Relaxed crystal structures

Ba2AuTl (Cmcm), relaxed in r2SCAN:
{"group": "Cmcm", "cell": {"a": 10.579, "b": 7.826, "c": 6.775}, "sites": [["Ba", "8g", 0.1706, 0.3141, 0.25], ["Au", "4a", 0, 0, 0], ["Tl", "4c", 0, 0.7033, 0.25]]}

Ba2AuTl (Cmcm), relaxed in r2SCAN:
{"group": "Cmcm", "cell": {"a": 9.573, "b": 8.621, "c": 6.649}, "sites": [["Ba", "8g", 0.187, 0.3482, 0.25], ["Tl", "4a", 0, 0, 0], ["Au", "4c", 0, 0.6822, 0.25]]}

K2AuIn (Cmcm), relaxed in r2SCAN:
{"group": "Cmcm", "cell": {"a": 11.065, "b": 7.523, "c": 7.051}, "sites": [["K", "8g", 0.1666, 0.2984, 0.25], ["Au", "4a", 0, 0, 0], ["In", "4c", 0, 0.7294, 0.25]]}

Cs2AuIn (Cmcm), relaxed in r2SCAN:
{"group": "Cmcm", "cell": {"a": 12.146, "b": 7.914, "c": 7.789}, "sites": [["Cs", "8g", 0.1633, 0.2958, 0.25], ["Au", "4a", 0, 0, 0], ["In", "4c", 0, 0.7641, 0.25]]}

Ba2AuAs (Cmcm), relaxed in r2SCAN:
{"group": "Cmcm", "cell": {"a": 8.598, "b": 11.246, "c": 5.604}, "sites": [["Ba", "8g", 0.2108, 0.3684, 0.25], ["Au", "4a", 0, 0, 0], ["As", "4c", 0, 0.6525, 0.25]]}

Ca2AuBi (Cmcm), relaxed in r2SCAN:
{"group": "Cmcm", "cell": {"a": 8.042, "b": 11.502, "c": 5.39}, "sites": [["Ca", "8g", 0.2269, 0.374, 0.25], ["Au", "4a", 0, 0, 0], ["Bi", "4c", 0, 0.6547, 0.25]]}

Cs2AgAu (Cmcm), relaxed in r2SCAN:
{"group": "Cmcm", "cell": {"a": 10.512, "b": 9.098, "c": 6.216}, "sites": [["Cs", "8g", 0.1791, 0.3568, 0.25], ["Ag", "4a", 0, 0, 0], ["Au", "4c", 0, 0.7371, 0.25]]}

Ba2AuBi (Cmcm), relaxed in r2SCAN:
{"group": "Cmcm", "cell": {"a": 8.944, "b": 13.308, "c": 5.633}, "sites": [["Ba", "8g", 0.2337, 0.3746, 0.25], ["Au", "4a", 0, 0, 0], ["Bi", "4c", 0, 0.6608, 0.25]]}
